Relaxed structures: Fd-3m LaNi2(111) on Pmmn TaNi3(100)

2 cells of LaNi2(111) on 2 of TaNi3(100), with [10-1] along [010]; the film is strained by +0.8% and −2.0% in the plane and +0.8% along its normal. The learned potential PET-MAD placed the film on the substrate, for up to three pairs of terminations. DFT then relaxed up to 6 Å on each side of the interface, with the rest of the substrate held and the rest of the film rigid, and the same atoms of each slab alone.

The strained slab of Fd-3m LaNi2(111) alone (12 La and 24 Ni atoms), relaxed in r2SCAN+rVV10:
36
Lattice="0 5.0429 0 -8.9857 0 0 0 0 25.6" pbc="T T F"
La -1.497 1.269 6.801
La -5.99 3.79 6.801
Ni -4.534 1.264 6.987
Ni -0.041 3.785 6.987
Ni -8.211 0.032 8.767
Ni -6.059 1.264 8.757
Ni -8.211 2.495 8.767
Ni -3.718 2.554 8.767
Ni -1.566 3.785 8.757
Ni -3.718 5.016 8.767
La -1.497 1.262 10.205
La -5.989 3.783 10.205
Ni -7.475 1.262 10.858
Ni -2.982 3.783 10.858
La -4.463 1.262 11.359
La -8.956 3.784 11.359
Ni -6.722 0.001 12.938
Ni -8.96 1.261 12.935
Ni -6.725 2.519 12.942
Ni -2.229 2.522 12.938
Ni -4.467 3.782 12.935
Ni -2.232 5.041 12.942
La -4.481 1.259 14.504
La -8.973 3.78 14.504
Ni -1.471 1.26 15.015
Ni -5.964 3.782 15.015
La -7.448 1.26 15.549
La -2.955 3.781 15.549
Ni -0.723 0.013 17.127
Ni -2.933 1.261 17.128
Ni -5.216 2.535 17.127
Ni -0.724 2.51 17.131
Ni -7.426 3.782 17.128
Ni -5.217 5.031 17.131
La -7.476 1.274 18.666
La -2.983 3.795 18.666

The interface (12 La, 60 Ni and 12 Ta atoms), relaxed in r2SCAN+rVV10:
84
Lattice="0 5.0429 0 -8.9857 0 0 0 0 38.4" pbc="T T F"
Ni -7.466 1.3 6.818
Ni -2.973 1.3 6.818
Ni -5.258 2.522 6.808
Ni -0.765 2.522 6.808
Ni -7.465 3.746 6.816
Ni -2.973 3.746 6.816
Ta -5.178 0.001 6.877
Ta -0.685 0.001 6.877
Ni -8.197 0.001 8.876
Ni -3.704 0.001 8.876
Ni -6.022 1.256 8.885
Ni -1.529 1.256 8.885
Ta -8.311 2.523 8.867
Ta -3.818 2.523 8.867
Ni -6.023 3.787 8.884
Ni -1.53 3.787 8.884
Ta -5.172 0.001 10.98
Ta -0.679 0.001 10.98
Ni -7.451 1.257 10.972
Ni -2.958 1.257 10.972
Ni -5.305 2.522 10.976
Ni -0.812 2.522 10.976
Ni -7.451 3.786 10.971
Ni -2.958 3.786 10.971
Ni -8.148 -0.001 13.063
Ni -3.655 0.001 13.063
Ni -6.014 1.264 13.074
Ni -1.523 1.266 13.074
Ta -8.29 2.523 13.066
Ta -3.797 2.52 13.066
Ni -6.016 3.777 13.073
Ni -1.521 3.779 13.074
Ni -5.251 2.525 15.143
Ni -0.758 2.518 15.142
Ta -0.666 0.006 15.166
Ni -7.457 1.262 15.164
Ni -2.961 1.266 15.172
Ni -7.454 3.777 15.172
Ni -2.964 3.781 15.164
Ta -5.159 5.037 15.166
Ni -6.045 1.294 17.188
Ni -1.548 1.262 17.227
Ta -8.323 2.511 17.238
Ta -3.831 2.532 17.238
Ni -1.552 3.749 17.187
Ni -6.041 3.781 17.228
Ni -3.722 0.006 17.297
Ni -8.215 5.037 17.297
La -5.921 0.246 19.56
La -1.429 4.796 19.559
Ni -8.296 2.504 21.597
Ni -3.804 2.525 21.596
Ni -8.3 5.033 21.634
Ni -3.808 5.039 21.634
Ni -1.551 1.312 21.656
Ni -6.044 3.718 21.654
La -6.058 1.268 22.897
La -1.565 3.762 22.895
Ni -0.067 1.265 23.673
Ni -4.559 3.765 23.673
La -3.089 1.251 24.205
La -7.582 3.78 24.205
Ni -7.585 1.253 25.746
Ni -5.33 2.514 25.75
Ni -3.092 3.775 25.746
Ni -0.837 5.036 25.75
Ni -0.833 2.512 25.753
Ni -5.326 5.033 25.753
La -3.078 1.249 27.333
La -7.571 3.771 27.333
Ni -6.09 1.251 27.793
Ni -1.598 3.772 27.793
La -0.107 1.249 28.445
La -4.599 3.77 28.445
Ni -6.828 0.029 29.895
Ni -4.684 1.252 29.896
Ni -6.83 2.476 29.898
Ni -2.336 2.551 29.895
Ni -0.191 3.774 29.896
Ni -2.338 4.997 29.898
Ni -3.155 1.26 31.668
Ni -7.647 3.782 31.668
La -0.126 1.26 31.751
La -4.618 3.782 31.751

The strained slab of Fd-3m LaNi2(111) alone (12 La and 24 Ni atoms), relaxed in r2SCAN+rVV10:
36
Lattice="0 5.0429 0 -8.9857 0 0 0 0 25.6" pbc="T T F"
La -6.84 1.254 6.887
La -2.353 3.75 6.886
Ni -3.931 0.002 8.476
Ni -1.642 1.254 8.492
Ni -8.425 2.525 8.478
Ni -3.936 2.504 8.477
Ni -6.135 3.773 8.491
Ni -8.424 5.028 8.476
La -6.022 1.247 10.025
La -1.529 3.784 10.022
Ni -0.05 1.255 10.596
Ni -4.542 3.776 10.596
La -3.05 1.261 11.134
La -7.545 3.77 11.134
Ni -7.559 1.253 12.687
Ni -5.304 2.514 12.69
Ni -0.807 2.511 12.694
Ni -3.066 3.774 12.687
Ni -5.3 5.033 12.694
Ni -0.811 5.036 12.69
La -3.052 1.249 14.274
La -7.545 3.77 14.274
Ni -6.064 1.25 14.733
Ni -1.572 3.772 14.733
La -0.081 1.248 15.385
La -4.574 3.77 15.385
Ni -6.802 0.029 16.835
Ni -4.658 1.252 16.836
Ni -6.804 2.475 16.839
Ni -2.31 2.55 16.835
Ni -0.165 3.773 16.836
Ni -2.312 4.997 16.839
Ni -3.129 1.26 18.608
Ni -7.621 3.781 18.608
La -0.1 1.26 18.691
La -4.592 3.781 18.691
